Relaxed structures from a DFT study of these cases:
- an O vacancy with added F near the interface of SiO2 on the polar faces of GaN
- an O vacancy near the interface of SiO2 on the polar faces of GaN

They can include metastable forms and reference structures, such as a clean host or a free molecule. Learned potentials proposed many of the starting structures, and made any amorphous part.

A periodic cell (FGa79H6N75O73Si33, net moment 1 μB), relaxed in r2SCAN:
267
Lattice="11.4786 0 0 -0.4415 11.4701 0 0.483 -0.349 25.1699" pbc="T T T"
N 2.298 8.854 0.434
N 8.455 7.208 0.509
N 4.589 11.12 0.603
N 9.376 4.188 0.7
N 6.245 4.886 0.744
N 3.217 5.74 0.718
N 0.113 6.487 0.716
N 5.406 8.016 0.687
N 1.885 0.468 0.843
N 1.005 3.474 0.848
N 10.705 9.569 0.824
N 7.716 10.359 0.843
N 10.309 1.193 0.905
N 7.192 1.93 0.897
N 4.105 2.728 0.965
Ga 4.068 9.353 1.216
Ga 3.714 0.889 1.35
Ga 8.01 5.438 1.267
Ga 1.875 7.069 1.264
Ga 10.249 7.741 1.254
Ga 7.194 8.553 1.325
Ga 1.025 10.096 1.315
Ga 6.753 0.118 1.385
Ga 8.972 2.437 1.436
Ga 2.758 4.002 1.437
Ga 11.118 4.745 1.361
Ga 4.993 6.207 1.371
Ga 0.559 1.709 1.498
Ga 5.875 3.192 1.524
Ga 9.45 10.894 1.493
N 1.892 7.05 3.249
N 10.245 7.779 3.244
N 4.086 9.32 3.219
N 6.747 0.123 3.345
N 3.673 0.893 3.331
N 11.141 4.726 3.32
N 8.054 5.498 3.257
N 4.981 6.258 3.313
N 7.184 8.539 3.278
N 1.016 10.073 3.278
N 0.578 1.68 3.419
N 8.946 2.44 3.389
N 5.863 3.194 3.438
N 2.761 3.98 3.369
N 9.413 10.848 3.417
Ga 3.21 5.774 3.947
Ga 0.114 6.525 3.903
Ga 8.501 7.263 3.936
Ga 5.408 8.052 3.921
Ga 2.343 8.819 3.929
Ga 10.738 9.543 3.946
Ga 1.907 0.379 3.964
Ga 10.283 1.172 4.024
Ga 7.185 1.902 4.01
Ga 4.078 2.682 4.002
Ga 0.994 3.477 3.997
Ga 9.37 4.243 3.963
Ga 6.31 5 3.981
Ga 7.63 10.317 3.97
Ga 4.538 11.081 3.959
N 1.891 0.379 5.919
N 7.17 1.913 5.947
N 0.993 3.46 5.929
N 9.367 4.243 5.915
N 6.301 5 5.929
N 3.225 5.761 5.895
N 0.123 6.52 5.878
N 8.501 7.274 5.901
N 5.422 8.048 5.896
N 2.347 8.826 5.892
N 10.744 9.554 5.9
N 7.632 10.32 5.927
N 4.542 11.087 5.924
N 10.283 1.161 5.971
N 4.073 2.691 5.953
Ga 8.936 2.45 6.538
Ga 11.144 4.729 6.532
Ga 1.903 7.036 6.504
Ga 10.267 7.788 6.537
Ga 9.411 10.816 6.546
Ga 6.752 0.125 6.569
Ga 3.648 0.89 6.556
Ga 0.591 1.67 6.566
Ga 5.854 3.214 6.557
Ga 2.747 3.993 6.556
Ga 8.05 5.506 6.593
Ga 4.98 6.27 6.572
Ga 7.184 8.544 6.571
Ga 4.109 9.308 6.572
Ga 1.012 10.078 6.574
N 1.928 7.039 8.433
N 6.763 0.13 8.527
N 3.642 0.894 8.509
N 0.605 1.661 8.524
N 8.919 2.447 8.467
N 5.843 3.221 8.505
N 2.717 4.004 8.498
N 11.139 4.708 8.477
N 4.987 6.266 8.538
N 10.26 7.791 8.492
N 7.195 8.549 8.538
N 4.125 9.308 8.548
N 9.432 10.803 8.497
N 8.031 5.502 8.559
N 1.015 10.085 8.553
Ga 10.266 1.166 9.017
Ga 0.158 6.514 9.001
Ga 7.163 1.94 9.133
Ga 4.048 2.721 9.065
Ga 9.371 4.213 9.132
Ga 2.333 8.788 9.144
Ga 4.544 11.124 9.128
Ga 1.906 0.389 9.228
Ga 0.975 3.453 9.186
Ga 6.262 4.978 9.242
Ga 3.213 5.766 9.18
Ga 8.51 7.276 9.201
Ga 5.458 8.02 9.209
Ga 10.745 9.536 9.207
Ga 7.672 10.333 9.169
N 10.231 1.177 10.895
N 3.985 2.753 10.95
N 0.225 6.515 10.867
N 7.125 1.948 11.083
N 9.356 4.198 11.072
N 3.226 5.759 11.105
N 2.372 8.792 11.094
N 7.739 10.358 11.118
N 4.534 11.144 11.112
N 0.901 3.423 11.212
N 8.509 7.261 11.182
N 5.484 8.043 11.233
N 10.791 9.479 11.249
N 1.928 0.399 11.287
N 6.215 4.949 11.258
Ga 4.127 9.334 11.486
Ga 11.106 4.835 11.604
Ga 6.799 0.152 11.703
Ga 3.746 1.04 11.741
Ga 0.433 1.566 11.705
Ga 8.921 2.408 11.669
Ga 5.719 3.111 11.725
Ga 10.35 7.589 11.67
Ga 9.537 10.899 11.681
Ga 2.718 3.993 11.796
Ga 8.017 5.44 11.775
Ga 1.893 6.993 11.789
Ga 7.271 8.611 11.892
Ga 1.095 10.028 11.92
Ga 4.913 6.261 11.964
O 10.637 6.032 13.059
O 10.961 0.316 13.186
O 4.884 2.032 13.205
H 2.731 3.937 13.321
H 1.682 6.929 13.299
O 6.651 -0.167 13.445
O 8.941 1.986 13.435
O 8.188 5.292 13.567
O 7.409 8.931 13.686
O 1.472 9.771 13.667
O 4.804 6.368 13.794
Si 9.612 5.572 14.246
Si 9.828 0.921 14.255
Si 7.078 10.352 14.406
Si 4.972 2.415 14.806
O 6.088 3.621 14.845
O 8.502 11.116 14.754
O 3.17 8.085 14.91
Si 2.388 9.502 14.949
O 10.142 4.244 14.975
O 3.549 10.65 14.964
Si 3.933 6.676 15.121
O 3.529 2.921 15.329
O 2.823 5.49 15.336
O 9.627 6.828 15.27
O 10.594 1.672 15.463
O 5.446 1.197 15.743
O 0.99 3.498 15.679
O 6.104 10.231 15.711
Si 10.902 3.196 15.939
Si 2.502 4.019 15.934
O 7.365 5.856 16.018
Si 4.744 11.078 15.983
Si 6.805 4.322 16.119
O 1.535 9.57 16.308
Si 8.524 6.956 16.432
O 4.792 6.801 16.54
O 8.189 8.531 16.65
O 7.902 3.325 16.729
O 10.498 9.884 16.86
O 5.564 4.472 17.201
O 10.357 3.332 17.473
O 2.635 4.093 17.519
Si 0.492 9.601 17.514
Si 9.018 9.66 17.491
O 4.24 10.796 17.491
O 8.096 10.975 17.685
Si 5.257 5.954 17.865
O 9.114 6.477 17.858
Si 8.83 3.202 18.068
O 0.517 8.173 18.303
O 0.912 10.802 18.536
O 6.609 6.386 18.679
O 8.579 1.814 18.832
F 5.783 3.28 18.851
Si 2.739 4.853 18.923
O 4.051 5.819 18.915
Si 4.871 -0.191 19.027
Si 8 0.318 19.001
O 9.371 9.198 19.012
O 8.437 4.372 19.121
Si 8.155 5.964 19.066
O 6.411 0.265 19.163
O 1.45 5.798 19.182
O 3.948 1.114 19.289
Si 0.986 7.295 19.588
O 2.87 3.653 19.973
O 4.032 10.02 20.001
Si 1.198 -0.137 20.069
O 2.266 8.031 20.242
O 1.636 1.402 20.31
Si 3.122 2.095 20.291
O 8.147 11.079 20.344
Si 9.432 10.106 20.363
O 8.59 6.648 20.453
O 10.696 11.101 20.486
O 11.228 7.127 20.644
Si 2.872 9.363 20.938
O 1.685 10.455 21.054
Si 9.771 7.369 21.298
O 9.489 8.955 21.482
O 3.974 2.196 21.659
O 5.346 0.03 22.329
O 3.248 8.92 22.464
Si 4.838 1.474 22.797
O 9.662 6.75 22.818
O 5.731 8.955 23.406
O 4.916 4.457 23.513
O 11.062 4.587 23.54
O 1.119 7.647 23.505
O 6.055 2.229 23.569
O 9.776 2.225 23.617
O 8.365 4.415 23.632
O 2.325 5.04 23.56
O 1.119 1.187 23.727
O 6.974 6.558 23.652
O 7.787 -0.251 23.8
O 4.278 6.903 23.798
O 8.321 8.631 23.829
Si 2.29 8.699 23.774
O 9.912 10.648 23.824
Ga 5.599 10.696 23.776
O 3.699 1.038 23.942
Ga 0.76 5.897 23.924
Si 8.529 7.045 23.937
O 1.646 10.199 23.868
Si 9.791 3.765 24.044
Ga 6.605 3.997 23.961
Ga 10.854 0.89 24.1
Si 3.775 5.377 24.09
Si 5.735 7.554 24.085
Si 8.445 10.166 24.241
Si 2.313 0.279 24.251
H 7.646 1.55 25.04
H 1.498 3.073 24.994
H 11.132 9.34 24.977
H 4.666 2.403 25.12

A periodic cell (FGa79H6N75O73Si33, charge +1), relaxed in r2SCAN:
267
Lattice="11.4786 0 0 -0.4415 11.4701 0 0.483 -0.349 25.1699" pbc="T T T"
N 8.438 7.218 0.513
N 2.275 8.856 0.456
N 4.573 11.121 0.612
N 9.359 4.195 0.708
N 3.2 5.742 0.732
N 0.095 6.488 0.729
N 5.389 8.022 0.696
N 6.228 4.893 0.753
N 10.687 9.573 0.838
N 7.7 10.368 0.849
N 1.867 0.469 0.862
N 10.296 1.2 0.914
N 7.176 1.936 0.904
N 0.99 3.478 0.859
N 4.089 2.733 0.974
Ga 4.05 9.356 1.224
Ga 7.995 5.447 1.268
Ga 1.855 7.068 1.275
Ga 10.232 7.745 1.257
Ga 7.178 8.562 1.327
Ga 1.004 10.101 1.334
Ga 6.738 0.123 1.389
Ga 3.699 0.891 1.352
Ga 8.957 2.442 1.438
Ga 2.741 4.005 1.447
Ga 11.101 4.748 1.367
Ga 4.976 6.215 1.378
Ga 0.544 1.714 1.507
Ga 5.86 3.197 1.529
Ga 9.432 10.901 1.497
N 4.072 9.325 3.228
N 3.66 0.898 3.338
N 11.128 4.731 3.329
N 8.041 5.505 3.263
N 4.968 6.264 3.322
N 1.879 7.054 3.262
N 10.232 7.784 3.253
N 7.171 8.545 3.284
N 1.003 10.078 3.294
N 6.733 0.128 3.352
N 0.565 1.686 3.43
N 8.934 2.445 3.394
N 5.85 3.199 3.445
N 2.748 3.985 3.381
N 9.399 10.854 3.424
Ga 0.1 6.53 3.908
Ga 8.489 7.27 3.94
Ga 5.396 8.058 3.926
Ga 2.33 8.823 3.937
Ga 1.895 0.384 3.971
Ga 10.27 1.176 4.029
Ga 7.174 1.906 4.012
Ga 4.066 2.684 4.006
Ga 0.981 3.481 4.003
Ga 9.357 4.247 3.965
Ga 6.298 5.005 3.983
Ga 3.198 5.778 3.953
Ga 10.723 9.548 3.952
Ga 7.618 10.322 3.975
Ga 4.526 11.086 3.964
N 1.882 0.386 5.928
N 0.984 3.467 5.939
N 9.358 4.249 5.92
N 6.291 5.008 5.934
N 3.215 5.768 5.905
N 0.113 6.528 5.887
N 8.492 7.283 5.907
N 5.412 8.055 5.902
N 2.337 8.835 5.903
N 10.734 9.563 5.908
N 7.622 10.327 5.932
N 4.532 11.094 5.93
N 10.273 1.167 5.977
N 7.162 1.918 5.95
N 4.064 2.697 5.96
Ga 8.927 2.456 6.543
Ga 11.135 4.737 6.533
Ga 1.893 7.046 6.507
Ga 10.256 7.799 6.541
Ga 6.742 0.132 6.575
Ga 3.639 0.895 6.563
Ga 0.581 1.676 6.573
Ga 5.847 3.22 6.556
Ga 2.739 3.999 6.559
Ga 8.042 5.515 6.594
Ga 4.972 6.279 6.575
Ga 7.174 8.553 6.576
Ga 4.1 9.317 6.579
Ga 1.001 10.088 6.584
Ga 9.4 10.824 6.553
N 1.923 7.049 8.442
N 6.756 0.136 8.532
N 3.635 0.899 8.515
N 0.599 1.669 8.53
N 8.914 2.454 8.47
N 5.838 3.225 8.502
N 2.708 4.011 8.506
N 11.134 4.716 8.482
N 4.98 6.272 8.544
N 10.255 7.802 8.498
N 7.187 8.558 8.542
N 9.427 10.81 8.503
N 8.027 5.511 8.557
N 4.12 9.315 8.555
N 1.008 10.094 8.564
Ga 10.261 1.171 9.026
Ga 0.149 6.523 8.995
Ga 7.159 1.944 9.137
Ga 4.046 2.723 9.062
Ga 9.364 4.219 9.134
Ga 4.54 11.13 9.14
Ga 1.901 0.399 9.245
Ga 0.966 3.454 9.195
Ga 6.261 4.979 9.236
Ga 3.206 5.772 9.173
Ga 8.504 7.286 9.204
Ga 5.452 8.029 9.218
Ga 2.33 8.803 9.15
Ga 10.74 9.547 9.223
Ga 7.668 10.34 9.18
N 10.229 1.187 10.899
N 3.983 2.765 10.944
N 0.223 6.53 10.862
N 7.124 1.956 11.082
N 9.358 4.21 11.07
N 3.224 5.768 11.113
N 2.371 8.806 11.104
N 7.739 10.367 11.126
N 4.532 11.152 11.122
N 0.893 3.434 11.223
N 6.221 4.95 11.236
N 8.507 7.274 11.174
N 5.479 8.05 11.236
N 1.928 0.415 11.294
N 10.79 9.494 11.27
Ga 4.129 9.344 11.515
Ga 11.101 4.851 11.613
Ga 6.798 0.164 11.719
Ga 0.423 1.571 11.742
Ga 8.917 2.42 11.674
Ga 5.722 3.123 11.731
Ga 10.341 7.603 11.686
Ga 9.532 10.917 11.698
Ga 3.749 1.054 11.753
Ga 2.716 3.994 11.78
Ga 8.014 5.455 11.767
Ga 1.889 7.014 11.759
Ga 7.267 8.618 11.899
Ga 1.095 10.05 11.944
Ga 4.934 6.259 11.952
O 10.634 6.078 13.044
O 11.005 0.38 13.187
O 4.899 2.061 13.188
H 2.732 3.931 13.31
H 1.655 6.922 13.279
O 8.936 1.986 13.43
O 6.647 -0.181 13.451
O 8.189 5.321 13.55
O 7.391 8.917 13.69
O 1.509 9.801 13.682
O 4.874 6.252 13.771
Si 9.613 5.582 14.235
Si 9.84 0.944 14.259
Si 7.095 10.349 14.41
O 3.265 8.055 14.694
O 8.549 11.089 14.673
Si 4.986 2.435 14.802
O 6.142 3.589 14.874
O 10.177 4.229 14.875
Si 2.447 9.438 14.933
Si 3.972 6.639 15.057
O 3.582 10.585 15.053
O 2.786 5.518 15.234
O 3.55 2.986 15.294
O 9.653 6.803 15.286
O 10.563 1.689 15.492
O 1.006 3.476 15.567
O 5.349 1.174 15.698
O 6.159 10.258 15.736
Si 10.921 3.225 15.901
Si 2.483 4.054 15.868
O 7.358 5.869 16.002
Si 4.784 11.071 16.039
Si 6.827 4.315 16.163
O 1.627 9.321 16.305
Si 8.522 6.947 16.425
O 4.769 6.771 16.494
O 8.217 8.531 16.606
O 8.023 3.4 16.717
O 10.602 9.737 16.821
O 5.633 4.433 17.263
O 10.452 3.465 17.442
O 2.548 4.185 17.45
Si 9.101 9.623 17.439
Si 0.573 9.431 17.501
F 6.936 1.161 17.641
O 4.344 10.753 17.563
O 8.301 10.998 17.575
Si 5.267 5.922 17.818
O 9.104 6.488 17.862
Si 8.936 3.263 18.068
O 0.569 8.027 18.323
O 1.016 10.649 18.499
Si 7.985 0.448 18.721
O 6.588 6.42 18.658
O 8.836 1.867 18.861
Si 2.761 4.827 18.897
O 4.045 5.822 18.865
O 9.396 9.158 18.973
O 8.413 4.395 19.123
Si 8.125 5.99 19.058
Si 4.55 11.114 19.13
O 1.46 5.686 19.335
O 6.581 -0.179 19.424
O 4.205 1.04 19.402
Si 0.975 7.197 19.656
O 3.054 3.557 19.827
Si 1.269 -0.213 19.996
O 4.03 9.868 20.045
O 1.75 1.325 20.15
O 8.722 -0.233 20.172
Si 3.227 2.021 20.252
O 2.226 7.944 20.349
Si 9.447 10.126 20.278
O 10.766 11.052 20.42
O 8.534 6.677 20.454
O 11.177 7.107 20.666
Si 2.853 9.282 20.992
O 1.711 10.426 21.063
Si 9.717 7.402 21.287
O 9.436 9.001 21.441
O 3.909 2.19 21.708
O 5.339 0.036 22.33
O 3.23 8.91 22.533
Si 4.808 1.472 22.816
O 9.628 6.78 22.812
O 5.71 8.954 23.411
O 4.892 4.441 23.528
O 11.037 4.596 23.543
O 1.077 7.652 23.536
O 6.027 2.232 23.58
O 9.757 2.226 23.634
O 8.345 4.415 23.636
O 2.303 5.04 23.576
O 1.113 1.201 23.742
O 6.956 6.557 23.666
O 7.765 -0.24 23.807
O 4.27 6.889 23.81
O 8.288 8.645 23.834
Si 2.247 8.699 23.816
Ga 5.582 10.691 23.786
O 9.898 10.655 23.837
Ga 0.736 5.898 23.928
Si 8.508 7.06 23.939
O 1.594 10.197 23.893
O 3.698 0.995 23.968
Si 9.772 3.768 24.048
Ga 6.591 4.012 23.968
Ga 10.845 0.896 24.102
Si 3.754 5.372 24.103
Si 5.718 7.555 24.092
Si 8.427 10.178 24.243
Si 2.289 0.272 24.269
H 7.633 1.554 25.047
H 1.484 3.075 25.005
H 11.119 9.345 24.991
H 4.65 2.413 25.129

A periodic cell (FGa79H6N75O73Si33, charge +1), relaxed in r2SCAN:
267
Lattice="11.4786 0 0 -0.4415 11.4701 0 0.483 -0.349 25.1699" pbc="T T T"
N 2.299 8.85 0.438
N 8.456 7.206 0.512
N 4.588 11.117 0.605
N 9.378 4.186 0.701
N 6.247 4.884 0.749
N 3.22 5.734 0.718
N 0.116 6.483 0.721
N 5.407 8.014 0.688
N 1.885 0.464 0.847
N 10.705 9.566 0.826
N 7.716 10.357 0.843
N 10.309 1.191 0.909
N 7.193 1.927 0.9
N 1.006 3.47 0.851
N 4.107 2.724 0.971
Ga 4.068 9.35 1.222
Ga 8.012 5.435 1.273
Ga 1.878 7.063 1.27
Ga 10.251 7.738 1.258
Ga 7.194 8.551 1.33
Ga 1.024 10.092 1.32
Ga 6.753 0.116 1.39
Ga 3.714 0.885 1.357
Ga 8.972 2.434 1.44
Ga 2.759 3.997 1.441
Ga 11.119 4.741 1.367
Ga 4.994 6.205 1.375
Ga 0.559 1.705 1.504
Ga 5.877 3.188 1.529
Ga 9.449 10.89 1.497
N 10.246 7.773 3.247
N 4.087 9.315 3.223
N 6.747 0.118 3.35
N 3.674 0.887 3.336
N 11.141 4.721 3.325
N 8.055 5.493 3.262
N 4.982 6.253 3.317
N 1.893 7.043 3.253
N 7.185 8.534 3.283
N 1.016 10.068 3.283
N 0.578 1.675 3.424
N 8.947 2.436 3.393
N 5.864 3.189 3.443
N 2.761 3.975 3.374
N 9.412 10.842 3.421
Ga 0.114 6.52 3.907
Ga 8.502 7.258 3.94
Ga 5.409 8.046 3.925
Ga 2.344 8.813 3.931
Ga 10.737 9.537 3.948
Ga 1.907 0.374 3.966
Ga 10.283 1.167 4.027
Ga 7.186 1.897 4.013
Ga 4.079 2.677 4.004
Ga 0.994 3.472 4
Ga 9.37 4.237 3.967
Ga 6.311 4.994 3.984
Ga 3.212 5.768 3.95
Ga 7.631 10.311 3.974
Ga 4.539 11.076 3.962
N 1.891 0.371 5.923
N 0.992 3.454 5.934
N 9.367 4.236 5.922
N 6.301 4.993 5.935
N 3.226 5.754 5.899
N 0.122 6.513 5.884
N 8.501 7.267 5.907
N 5.423 8.04 5.902
N 2.347 8.818 5.896
N 10.742 9.546 5.906
N 7.631 10.312 5.933
N 4.542 11.079 5.929
N 10.281 1.153 5.976
N 7.171 1.906 5.953
N 4.074 2.684 5.958
Ga 8.936 2.443 6.541
Ga 11.143 4.723 6.534
Ga 1.902 7.028 6.504
Ga 10.265 7.78 6.541
Ga 9.41 10.809 6.547
Ga 6.753 0.117 6.569
Ga 3.648 0.882 6.554
Ga 0.589 1.662 6.564
Ga 5.855 3.206 6.558
Ga 2.747 3.985 6.554
Ga 8.05 5.499 6.595
Ga 4.981 6.261 6.574
Ga 7.185 8.536 6.574
Ga 4.109 9.3 6.571
Ga 1.012 10.069 6.57
N 1.927 7.028 8.436
N 6.764 0.12 8.532
N 3.641 0.884 8.511
N 0.601 1.652 8.527
N 8.92 2.439 8.474
N 5.844 3.213 8.514
N 2.717 3.995 8.499
N 11.136 4.7 8.485
N 4.988 6.255 8.545
N 10.256 7.781 8.504
N 7.197 8.538 8.549
N 9.43 10.796 8.503
N 8.031 5.493 8.567
N 4.125 9.297 8.553
N 1.013 10.074 8.552
Ga 10.264 1.157 9.02
Ga 0.158 6.506 9.001
Ga 7.165 1.929 9.132
Ga 4.046 2.712 9.057
Ga 9.368 4.204 9.137
Ga 2.331 8.778 9.137
Ga 4.545 11.114 9.12
Ga 1.902 0.378 9.216
Ga 0.976 3.443 9.177
Ga 6.266 4.969 9.242
Ga 3.211 5.756 9.176
Ga 8.506 7.263 9.212
Ga 5.459 8.01 9.206
Ga 10.744 9.53 9.201
Ga 7.672 10.323 9.173
N 10.229 1.167 10.903
N 3.982 2.74 10.948
N 0.224 6.506 10.873
N 7.128 1.935 11.088
N 9.351 4.188 11.085
N 3.224 5.746 11.107
N 2.369 8.781 11.091
N 7.738 10.346 11.129
N 4.535 11.132 11.112
N 0.903 3.412 11.207
N 8.505 7.24 11.213
N 5.483 8.032 11.239
N 1.922 0.386 11.283
N 6.22 4.939 11.274
N 10.79 9.473 11.252
Ga 4.123 9.322 11.472
Ga 11.108 4.819 11.591
Ga 6.795 0.139 11.703
Ga 3.735 1.021 11.712
Ga 0.435 1.56 11.691
Ga 8.921 2.395 11.677
Ga 5.718 3.098 11.703
Ga 10.35 7.59 11.652
Ga 9.536 10.889 11.684
Ga 2.715 3.979 11.791
Ga 8.019 5.418 11.806
Ga 1.893 6.985 11.785
Ga 4.91 6.252 11.945
Ga 7.267 8.603 11.9
Ga 1.095 10.016 11.913
O 10.65 5.995 13.064
O 10.952 0.302 13.201
O 4.884 2.029 13.204
H 2.72 3.916 13.32
H 1.703 6.932 13.3
O 6.654 -0.153 13.455
O 8.954 2.004 13.458
O 8.203 5.213 13.624
O 7.392 8.929 13.702
O 1.489 9.755 13.662
O 4.794 6.353 13.793
Si 9.828 0.915 14.263
Si 9.646 5.551 14.253
Si 7.072 10.356 14.411
Si 4.965 2.405 14.786
O 6.065 3.652 14.825
O 8.493 11.12 14.776
O 10.175 4.261 15.046
O 3.196 8.103 14.966
Si 2.393 9.519 14.953
O 3.547 10.675 14.967
Si 3.899 6.665 15.087
O 9.617 6.835 15.248
O 2.781 5.498 15.319
O 3.554 2.943 15.351
O 10.588 1.664 15.487
O 6.097 10.238 15.723
O 5.463 1.219 15.752
O 1.011 3.462 15.754
Si 2.508 4.027 15.94
Si 10.918 3.173 15.972
Si 6.939 4.355 15.955
O 7.328 5.913 16.026
Si 4.744 11.094 15.984
O 1.535 9.589 16.309
Si 8.539 7.002 16.415
O 4.793 6.707 16.53
O 8.193 8.562 16.647
O 7.925 3.358 16.695
O 10.499 9.916 16.861
O 5.589 4.482 17.21
O 10.364 3.322 17.508
O 2.728 4.15 17.517
Si 0.493 9.626 17.514
Si 9.02 9.698 17.49
O 4.226 10.823 17.491
O 8.091 11.008 17.682
O 9.113 6.482 17.833
Si 5.242 6.067 17.933
Si 8.836 3.213 18.066
F 5.658 3.439 18.201
O 0.506 8.195 18.301
O 0.916 10.822 18.538
O 6.617 6.424 18.688
O 8.517 1.845 18.822
Si 2.73 4.869 18.945
Si 4.852 -0.161 19.027
Si 7.982 0.329 19.003
O 4.084 5.809 18.985
O 9.35 9.217 19.006
O 8.366 4.387 19.085
Si 8.18 5.994 19.063
O 6.394 0.296 19.154
O 1.456 5.827 19.161
O 3.967 1.181 19.271
Si 0.987 7.326 19.586
O 2.865 3.663 19.977
O 4.007 10.062 20.003
Si 1.185 -0.132 20.076
O 2.284 8.048 20.215
O 1.638 1.403 20.317
Si 3.113 2.102 20.314
O 8.131 11.095 20.342
O 8.617 6.657 20.444
Si 9.418 10.122 20.363
O 10.676 11.124 20.468
O 11.238 7.146 20.645
Si 2.863 9.377 20.949
O 1.655 10.447 21.06
Si 9.786 7.385 21.315
O 9.488 8.968 21.476
O 3.981 2.203 21.663
O 5.339 0.032 22.335
O 3.245 8.917 22.459
Si 4.838 1.475 22.813
O 9.661 6.755 22.818
O 5.728 8.953 23.401
O 4.925 4.466 23.502
O 11.06 4.594 23.535
O 1.127 7.64 23.5
O 6.057 2.233 23.572
O 9.781 2.228 23.612
O 8.367 4.417 23.629
O 2.331 5.033 23.555
O 6.973 6.559 23.65
O 1.117 1.178 23.722
O 7.786 -0.255 23.795
O 4.274 6.905 23.8
O 8.323 8.631 23.824
Si 2.295 8.692 23.783
O 9.91 10.649 23.82
Ga 5.598 10.693 23.784
O 3.692 1.047 23.945
Ga 0.769 5.891 23.935
Si 8.527 7.045 23.945
O 1.659 10.196 23.866
Si 9.794 3.766 24.046
Ga 6.608 4.002 23.974
Ga 10.853 0.89 24.107
Si 3.779 5.374 24.092
Si 5.734 7.555 24.088
Si 8.444 10.165 24.243
Si 2.312 0.276 24.258
H 7.646 1.547 25.043
H 1.499 3.068 24.997
H 11.132 9.338 24.979
H 4.667 2.4 25.126
